Relaxed structures: amorphous Sb31Ge6Se63

A learned potential made each cell by melting and quenching, and DFT then relaxed it at 0 K.

A cell of the glass, with its volume free (Ge6Sb30Se61), relaxed in r2SCAN+rVV10:
97
Lattice="14.4047 0 0 0 14.4047 0 0 0 14.4047" pbc="T T T"
Ge 13.618 5.458 0.477
Se 12.359 7.389 0.922
Sb 2.718 14.134 0.923
Se 9.941 10.368 1.038
Se 4.803 5.926 1.356
Sb 7.288 10.415 1.442
Se 1.661 8.315 1.465
Se 13.255 10.713 1.758
Se 12.647 0.959 1.89
Se 4.533 2.343 1.928
Se 4.459 10.583 1.896
Sb 6.701 4.083 2.086
Se 0.629 4.53 2.138
Se 7.366 12.86 2.308
Se 8.554 6.014 2.407
Se 8.431 2.126 2.731
Ge 0.511 9.615 3.046
Sb 0.275 13.223 3.096
Sb 4.956 12.75 3.241
Sb 10.895 13.973 3.247
Se 11.508 4.788 3.468
Sb 3.592 5.136 3.528
Se 7.373 9.225 4.014
Se 1.841 11.297 4.04
Sb 13.613 3.451 4.092
Sb 9.801 8.378 4.304
Se 3.255 7.591 4.492
Se 5.928 4.727 4.612
Se 12.663 12.511 4.559
Sb 9.644 3.296 4.698
Se 13.748 8.325 4.664
Se 1.297 0.45 4.986
Se 5.936 1.158 5.209
Se 11.106 1.233 5.254
Ge 1.172 7.069 5.468
Se 5.037 11.695 5.739
Se 8.477 13.1 5.783
Se 0.711 4.804 5.905
Se 10.534 10.173 6.131
Sb 3.806 2.172 6.242
Se 9.14 6.713 6.243
Sb 7.918 10.656 6.471
Sb 11.704 6.465 6.754
Sb 1.819 13.052 6.812
Sb 6.211 13.712 7.015
Se 11.865 3.896 7.095
Se 2.13 9.952 7.373
Se 5.224 6.982 7.462
Sb 7.246 4.196 7.759
Se 1.341 7.724 7.788
Se 3.251 0.42 8.101
Sb 3.241 5.503 8.265
Se 8.492 1.968 8.388
Sb 13.938 10.482 8.376
Se 14.213 13.098 8.444
Se 4.912 3.21 8.511
Sb 10.243 12.98 8.504
Se 8.125 11.693 9.1
Sb 11.622 2.247 9.179
Se 11.925 7.364 9.171
Sb 9.95 9.096 9.267
Ge 5.816 6.864 9.772
Se 11.578 11.105 9.885
Se 7.615 5.384 10.084
Se 6.356 9.104 10.227
Sb 2.878 9.48 10.401
Se 6.19 14.215 10.631
Se 13.827 2.465 10.688
Se 10.499 3.971 10.74
Se 3.741 6.143 10.724
Se 0.319 9.878 10.797
Se 3.836 11.891 10.771
Se 10.115 14.324 10.854
Sb 8.043 1.54 10.979
Se 13.649 6.351 11.461
Ge 12.629 4.197 11.739
Sb 3.946 0.683 11.775
Se 9.905 8.633 11.888
Ge 7.619 9.063 12.266
Se 4.843 3.029 12.391
Se 3.325 8.824 12.914
Se 7.102 11.272 13.075
Se 0.84 5.831 13.154
Sb 4.113 11.278 13.33
Sb 10.058 11.879 13.295
Se 12.668 12.509 13.259
Sb 11.918 0.511 13.754
Se 1.545 1.469 13.826
Se 6.765 7.57 13.853
Se 4.979 14.017 13.949
Se 7.659 3.879 14.007
Se 12.067 3.886 14.037
Se 1.74 12.101 14.036
Sb 8.954 6.069 14.269
Sb 14.134 9.051 14.297
Sb 3.206 3.536 14.382
Se 9.478 14.206 14.393

A cell of the glass, with its volume free (Ge6Sb32Se65), relaxed in r2SCAN+rVV10:
103
Lattice="14.6299 0 0 0 14.6299 0 0 0 14.6299" pbc="T T T"
Se 14.05 4.39 0.023
Se 4.54 13.075 0.006
Sb 6.401 0.746 0.193
Se 8.372 2.598 0.522
Se 11.151 13.219 0.539
Sb 10.813 5.59 0.677
Se 2.438 10.023 0.696
Sb 13.418 2.023 0.917
Sb 2.558 0.584 1.321
Se 5.789 6.625 1.471
Sb 4.66 11.037 1.595
Se 4.614 2.163 1.67
Se 1.788 6.672 1.819
Sb 7.98 7.972 1.779
Se 12.437 7.202 1.899
Sb 9.69 1.308 2.333
Se 7.328 13.902 2.28
Sb 14.252 5.376 2.448
Se 12.366 13.669 2.494
Se 11.681 3.13 2.592
Se 0.742 2.06 2.657
Se 10.58 10.194 2.713
Se 9.241 5.789 2.908
Sb 6.81 4.617 2.966
Se 1.052 12.491 2.954
Ge 12.3 11.513 3.647
Se 14.544 10.678 3.86
Ge 2.78 6.772 3.983
Se 3.561 4.5 4.145
Sb 9.335 12.03 4.215
Se 4.324 8.507 4.304
Sb 6.498 0.607 4.37
Se 8.445 2.397 4.384
Sb 0.702 14.347 4.844
Se 2.888 1.025 4.869
Se 7.692 10.262 5.241
Se 4.625 12.241 5.23
Se 6.894 5.741 5.333
Se 13.099 0.758 5.381
Se 1.167 7.238 5.628
Sb 2.315 9.606 5.791
Se 11.416 11.957 5.795
Se 12.266 7.922 5.86
Sb 11.025 4.607 6.043
Ge 4.928 4.621 6.085
Se 7.908 14.024 6.258
Se 13.534 4.445 6.355
Ge 6.648 12.019 6.445
Sb 9.74 7.987 6.681
Sb 3.625 14.091 6.845
Se 5.355 2.452 6.931
Se 10.726 2.189 6.979
Se 1.242 13.094 7.001
Se 14.459 10.104 7.601
Sb 13.283 2.223 7.778
Se 1.327 2.42 7.912
Se 4.02 5.723 7.953
Se 3.578 9.498 8.05
Se 6.865 7.996 8.217
Se 10.584 6.045 8.334
Sb 12.956 8.108 8.402
Se 10.093 9.973 8.362
Se 7.672 4.377 8.599
Se 6.559 11.848 8.829
Se 12.754 14.427 8.777
Se 0.368 6.523 8.968
Ge 7.872 9.89 9.2
Sb 5.18 3.856 9.38
Sb 1.515 9.734 9.595
Se 3.768 0.524 9.863
Sb 9.426 2.669 10.118
Sb 8.144 6.503 10.068
Se 1.283 12.31 10.134
Se 12.836 3.299 10.2
Se 7.493 0.966 10.393
Sb 1.493 1.721 10.355
Se 2.362 4.126 11.095
Sb 9.214 13.708 11.119
Sb 14.147 5.459 11.177
Sb 13.041 0.121 11.317
Se 5.736 6.193 11.296
Se 8.271 9.793 11.53
Se 3.891 9.831 11.576
Se 12.139 12.277 11.572
Se 12.129 7.174 11.859
Se 4.265 14.057 11.879
Se 9.283 4.473 12.074
Se 10.637 0.999 12.156
Sb 13.841 9.087 12.242
Sb 2.452 12.125 12.43
Sb 6.415 11.434 12.544
Se 5.528 2.743 12.656
Se 0.97 7.382 13.165
Sb 6.961 4.916 13.26
Se 8.323 13.059 13.476
Se 1.889 1.616 13.639
Sb 3.289 3.778 13.588
Sb 3.419 8.317 13.627
Ge 12.916 12.246 13.838
Se 0.225 13.534 13.988
Se 9.243 7.494 14.214
Se 12.966 9.973 14.519
Se 6.293 9.744 14.582

A cell of the glass, with its volume free (Ge6Sb30Se61), relaxed in r2SCAN+rVV10:
97
Lattice="14.4021 0 0 0 14.4021 0 0 0 14.4021" pbc="T T T"
Se 2.75 8.304 0.057
Sb 7.589 10.677 0.1
Sb 11.429 1.559 0.409
Sb 5.867 7.647 0.547
Se 8.511 8.252 0.527
Se 6.52 14.16 0.498
Sb 2.163 0.255 0.634
Se 9.178 2.762 0.943
Se 2.84 4.568 0.893
Se 13.93 6.084 1.017
Se 3.493 12.458 1
Se 12.522 10.992 1.244
Ge 10.919 12.728 1.286
Se 5.596 9.935 1.804
Se 8.947 11.727 2.277
Se 11.574 0.139 2.649
Se 1.181 9.886 2.636
Se 14.13 2.645 2.733
Sb 8.005 14.291 2.651
Sb 1.054 4.941 2.786
Ge 2.333 11.931 2.983
Se 0.548 13.547 3.042
Se 7.435 5.988 3.138
Se 3.447 2.049 3.2
Sb 11.488 7.737 3.37
Se 11.558 5.092 3.712
Se 12.005 10.815 3.651
Ge 1.316 1.32 3.851
Sb 7.806 8.486 3.892
Se 5.964 13.261 3.89
Se 3.878 5.776 4.307
Sb 3.903 9.048 4.5
Se 6.714 2.584 4.576
Se 13.666 7.656 4.758
Sb 14.324 10.17 4.907
Se 3.401 11.634 5.079
Sb 6.274 5.129 5.294
Sb 4.657 1.134 5.404
Se 9.332 13.57 5.352
Se 9.919 8.137 5.463
Se 6.119 8.635 5.911
Se 1.195 0.776 6.145
Sb 9.653 2.231 6.067
Sb 7.177 12.375 6.148
Sb 11.571 5.383 6.269
Se 2.232 8.544 6.495
Se 0.801 4.878 6.563
Sb 10.986 11.54 6.585
Se 12.178 2.837 6.758
Se 9.071 4.753 6.787
Sb 3.119 6.058 6.789
Se 12.553 13.59 6.844
Se 4.167 3.124 7.243
Se 6.198 14.18 7.729
Sb 1.662 2.739 7.778
Se 12.949 10.164 8.067
Se 1.603 12.798 8.402
Se 9.128 1.42 8.495
Se 4.795 10.575 8.467
Ge 13.722 12.342 8.48
Se 9.407 12.243 8.582
Sb 6.598 3.592 9.166
Sb 10.527 3.456 9.303
Se 6.721 6.957 9.273
Se 10.277 7.356 9.285
Sb 2.329 10.197 9.384
Sb 4.999 12.807 9.744
Se 13.505 4.975 9.993
Se 5.105 5.482 10.161
Sb 12.791 7.525 10.19
Sb 8.395 10.458 10.16
Se 5.647 1.65 10.614
Se 2.719 7.679 10.589
Se 12.837 13.272 10.585
Se 8.452 4.071 11.043
Se 0.879 2.283 11.097
Sb 8.593 6.711 11.134
Se 7.133 12.473 11.215
Se 11.453 2.004 11.339
Sb 1.074 14.032 11.47
Se 3.037 11.241 11.747
Se 14.197 9.693 11.782
Ge 12.603 3.972 11.945
Se 10.007 10.374 12.209
Ge 3.544 8.966 12.329
Sb 4.167 2.868 12.371
Se 5.93 8.765 12.549
Sb 12.536 11.402 12.496
Se 3.659 0.294 12.826
Se 12.492 7.436 12.756
Se 11.132 5.446 13.07
Se 0.13 3.177 13.157
Sb 7.747 1.594 13.502
Se 10.413 13.826 13.638
Sb 1.446 6.076 13.657
Se 14.376 13.846 13.794
Se 5.971 3.405 14.131

A cell of the glass, with its volume free (Ge6Sb32Se65), relaxed in r2SCAN+rVV10:
103
Lattice="14.6108 0 0 0 14.6108 0 0 0 14.6108" pbc="T T T"
Se 7.564 6.534 0.635
Se 3.149 1.846 0.715
Sb 11.915 1.769 0.709
Se 1.576 5.443 0.977
Se 0.902 9.169 0.951
Se 11.176 7.923 1.117
Se 7.027 2.853 1.413
Sb 3.437 9.769 1.536
Sb 9.887 5.693 1.551
Se 5.809 13.621 1.551
Se 11.846 11.424 1.783
Sb 0.63 3.214 1.93
Sb 4.624 3.731 1.941
Se 8.4 10.611 1.878
Se 9.553 14.526 2.178
Se 12.831 4.457 2.367
Se 13.203 0.638 2.744
Se 1.307 12.842 2.688
Se 6.446 9.918 2.907
Sb 14.368 10.62 2.949
Se 3.888 7.711 3.111
Sb 1.479 6.797 3.211
Sb 10.513 9.469 3.219
Sb 6.815 0.72 3.253
Sb 5.09 12.136 3.535
Se 4.298 1.676 3.82
Sb 11.236 13.293 3.874
Se 8.934 7.501 4.225
Se 12.854 8.319 4.249
Se 12.411 4.142 4.65
Ge 12.489 1.751 4.746
Se 2.215 4.72 4.712
Se 6.006 5.207 4.74
Sb 8.311 4.143 5.085
Se 1.604 9.922 5.061
Se 9.595 11.307 5.149
Se 6.869 13.198 5.096
Sb 1.361 12.658 5.264
Se 10.509 0.802 5.581
Se 13.407 12.05 5.657
Se 14.548 1.178 5.833
Sb 4.825 3.085 5.996
Sb 13.929 9.405 6.369
Se 7.231 2.164 6.462
Ge 9.114 7.667 6.576
Se 4.354 11.244 6.88
Se 3.932 0.459 7.02
Se 3.905 7.251 7.241
Se 7.231 9.047 7.204
Sb 2.063 5.307 7.267
Se 9.116 5.405 7.297
Se 14.402 6.537 7.258
Se 11.051 8.615 7.612
Sb 10.49 11.17 7.601
Sb 5.727 13.356 7.673
Se 12.139 3.297 7.945
Ge 13.814 1.563 8.065
Se 8.152 10.668 8.648
Se 1.171 13.275 8.593
Ge 2.913 11.682 8.716
Se 1.438 9.848 9.041
Se 12.746 14.264 8.975
Se 1.104 2.446 9.06
Sb 10.476 0.853 9.286
Ge 3.131 8.177 9.253
Sb 6.57 5.387 9.408
Se 4.385 3.951 9.655
Sb 2.718 0.401 9.784
Sb 5.882 1.85 10.013
Sb 14.157 6.941 10.082
Se 10.827 5.944 10.168
Se 4.391 12.699 10.23
Se 7.981 3.411 10.336
Ge 12.071 3.924 10.277
Se 9.964 13.139 10.489
Se 2.096 6.511 10.6
Se 4.745 9.272 10.554
Se 8.206 8.089 11.01
Se 14.127 4.581 11.177
Se 11.244 2.105 11.487
Sb 7.625 13.638 11.474
Se 6.51 6.617 11.835
Se 14.333 11.311 11.829
Se 10.859 10.185 11.918
Se 1.222 0.376 12.053
Se 5.256 1.385 12.506
Sb 2.9 9.53 12.471
Sb 10.919 6.899 12.632
Se 6.989 11.435 12.684
Sb 3.204 2.895 12.943
Se 13.521 7.448 12.95
Sb 8.675 9.505 13.211
Se 8.373 0.45 13.483
Se 3.314 11.891 13.502
Sb 7.192 4.494 13.639
Sb 12.941 9.98 13.571
Sb 0.904 12.916 13.558
Se 10.651 4.611 13.878
Se 4.599 4.991 13.866
Se 12.155 14.152 13.932
Se 4.579 8.558 14.174
Se 14.218 2.448 14.292
Sb 9.824 13.184 14.56

A cell of the glass, with its volume free (Ge6Sb30Se61), relaxed in r2SCAN+rVV10:
97
Lattice="14.287 0 0 0 14.287 0 0 0 14.287" pbc="T T T"
Se 0.414 10.91 0.12
Se 5.657 10.944 0.086
Sb 7.714 12.56 0.242
Sb 8.701 5.925 0.33
Se 8.183 2.893 0.576
Se 7.996 8.483 0.634
Se 11.172 10.22 0.563
Se 3.403 8.823 0.985
Se 10.529 13.919 0.967
Sb 12.639 6.714 1.131
Sb 11.932 1.865 1.658
Se 13.893 4.365 1.741
Sb 4.277 12.513 1.677
Se 14.123 0.496 1.84
Se 6.341 14.133 2.072
Sb 6.086 2.906 2.213
Se 3.139 4.979 2.22
Se 5.439 5.526 2.568
Sb 1.937 7.355 2.584
Se 9.794 5.868 2.711
Sb 9.686 8.469 2.9
Sb 5.31 8.87 2.88
Se 12.906 11.467 3.465
Se 9.399 11.86 3.578
Sb 1.019 10.485 3.733
Sb 8.721 0.276 3.793
Se 2.102 12.835 4.145
Ge 13.832 4.092 4.151
Se 5.289 11.227 4.226
Sb 13.935 13.808 4.249
Se 8.027 3.159 4.286
Se 11.474 3.594 4.623
Se 3.465 8.047 4.568
Se 1.067 2.341 4.664
Se 11.847 7.802 4.728
Se 11.312 1.198 4.831
Se 7.898 8.398 4.769
Se 4.6 2.053 5.264
Se 0.462 5.9 5.293
Sb 7.709 10.981 5.303
Sb 2.717 4.097 5.759
Ge 6.388 3.395 5.999
Se 5.635 5.649 5.979
Se 0.673 9.595 6.145
Se 7.688 14.067 6.156
Sb 12.387 10.011 6.296
Sb 11.887 6.311 6.899
Sb 10.085 13.249 6.962
Se 9.289 5.878 7.242
Se 13.171 2.817 7.578
Se 6.193 9.041 7.63
Se 1.883 0.03 7.651
Se 4.084 10.082 7.691
Sb 9.666 3.37 7.772
Se 9.338 10.812 7.76
Se 7.11 3.003 8.282
Sb 4.371 1.013 8.387
Se 2.526 3.629 8.417
Se 12.408 8.367 8.355
Se 13.117 12.14 8.352
Sb 5.93 6.397 8.473
Se 3.382 6.72 8.505
Ge 0.856 1.947 8.589
Sb 1.325 11.536 8.919
Se 5.773 13.154 8.923
Se 10.108 14.225 9.31
Ge 3.487 8.789 9.642
Ge 12.764 3.466 9.852
Sb 7.183 10.143 10.02
Se 8.79 8.206 10.105
Sb 11.022 11.763 10.085
Se 10.412 3.572 10.303
Se 13.625 5.61 10.391
Se 1.315 9.291 10.422
Se 14.248 1.825 10.817
Se 4.023 1.459 10.944
Se 1.524 13.028 11.037
Se 5.097 8.903 11.346
Se 12.337 9.553 11.375
Sb 4.928 13.339 11.422
Se 2.842 5.512 11.598
Se 6.542 5.584 12.039
Se 12.408 13.09 12.017
Se 8.875 11.382 12.091
Sb 6.713 3 12.555
Sb 0.553 4.891 12.596
Se 7.082 14.265 12.638
Sb 9.875 8.996 12.724
Sb 10.528 0.555 12.849
Sb 2.427 11.35 12.786
Ge 12.679 10.972 13.253
Se 12.255 2.377 13.402
Se 11.089 6.104 13.416
Sb 4.427 5.731 13.655
Se 0.321 7.225 13.751
Se 4.529 3.057 14
Se 2.985 13.711 13.989

A cell of the glass, with its volume free (Ge6Sb32Se65), relaxed in r2SCAN+rVV10:
103
Lattice="14.6352 0 0 0 14.6352 0 0 0 14.6352" pbc="T T T"
Se 5.023 13.753 0.319
Se 1.402 14.596 0.328
Sb 5.999 1.539 0.415
Se 3.638 2.629 0.393
Sb 0.031 2.209 0.518
Se 12.482 4.494 0.52
Se 7.787 7.516 0.486
Se 8.572 13.666 0.568
Sb 9.907 4.53 0.907
Sb 14.209 12.824 0.93
Sb 0.443 8.843 0.963
Se 1.773 11.194 1.014
Se 10.448 12.448 1.317
Se 12.813 9.796 1.657
Se 4.578 8.977 1.825
Se 12.987 0.809 1.905
Se 2.32 5.934 2.44
Se 9.543 2.426 2.456
Se 5.911 5.147 2.613
Sb 3.698 3.607 2.891
Se 10.559 6.12 2.927
Sb 9.183 9.039 2.957
Se 7.376 10.957 3.073
Se 1.188 2.665 3.274
Ge 1.902 11.349 3.446
Ge 11.658 2.021 3.501
Sb 4.423 7.068 3.634
Se 4.889 1.255 3.735
Sb 9.349 12.515 3.704
Sb 2.44 14.597 3.813
Se 3.921 12.366 3.98
Se 1.533 9.167 4.142
Se 0.128 12.749 4.177
Se 12.507 4.056 4.457
Sb 13.489 10.049 4.501
Sb 8.627 5.378 4.567
Sb 1.021 4.859 4.778
Se 10.664 10.519 4.814
Se 13.063 7.441 4.899
Se 7.865 7.867 4.854
Se 11.279 0.41 5.143
Se 3.529 4.409 5.492
Se 7.138 2.577 6.048
Se 13.81 3.34 6.304
Se 2.144 0.389 6.36
Sb 4.662 1.572 6.371
Se 5.139 9.153 6.726
Se 5.532 13.762 6.66
Se 10 4.933 6.78
Sb 8.069 14.185 6.769
Ge 14.172 7.908 6.953
Se 1.812 7.256 7.177
Se 13.836 10.21 7.236
Se 8.308 11.577 7.182
Sb 2.661 9.756 7.269
Se 6.216 5.728 7.38
Sb 12.821 0.69 7.458
Sb 10.636 7.209 7.799
Se 11.27 13.238 8.058
Sb 7.382 3.641 8.446
Se 13.079 6.442 8.436
Sb 6.247 10.787 8.521
Se 11.305 2.186 8.981
Se 7.913 0.301 9.254
Se 5.098 2.512 9.313
Sb 1.744 1.243 9.388
Se 0.11 3.553 9.444
Se 7.848 8.88 9.356
Sb 5.865 7.167 9.508
Se 3.466 13.535 9.497
Ge 10.251 0.145 9.551
Se 14.392 14.301 9.571
Se 3.146 9.685 9.846
Se 10.15 6.343 10.217
Se 3.126 5.685 10.369
Sb 1.724 11.833 10.447
Se 11.933 9.882 10.674
Se 7.062 5.425 11.127
Ge 1.472 4.123 11.233
Sb 12.337 7.36 11.261
Sb 5.059 3.796 11.681
Se 10.481 13.775 11.662
Se 6.73 12.529 11.775
Se 2.399 1.985 11.87
Sb 4.498 13.845 12.137
Sb 12.382 4.107 12.549
Sb 2.878 7.259 12.521
Se 6.684 1.789 12.592
Se 9.954 3.012 12.585
Se 5.114 8.931 12.584
Se 13.433 1.679 12.655
Sb 8.659 8.205 12.698
Se 2.813 11.976 12.775
Se 14.62 9.065 13.033
Se 9.255 10.738 13.007
Se 13.537 12.691 13.039
Se 0.659 5.192 13.113
Sb 12.318 10.377 13.227
Sb 11.032 0.824 13.527
Se 10.95 7.338 13.606
Se 4.266 5.798 14.219
Sb 7.006 11.742 14.249
Ge 5.487 7.803 14.611
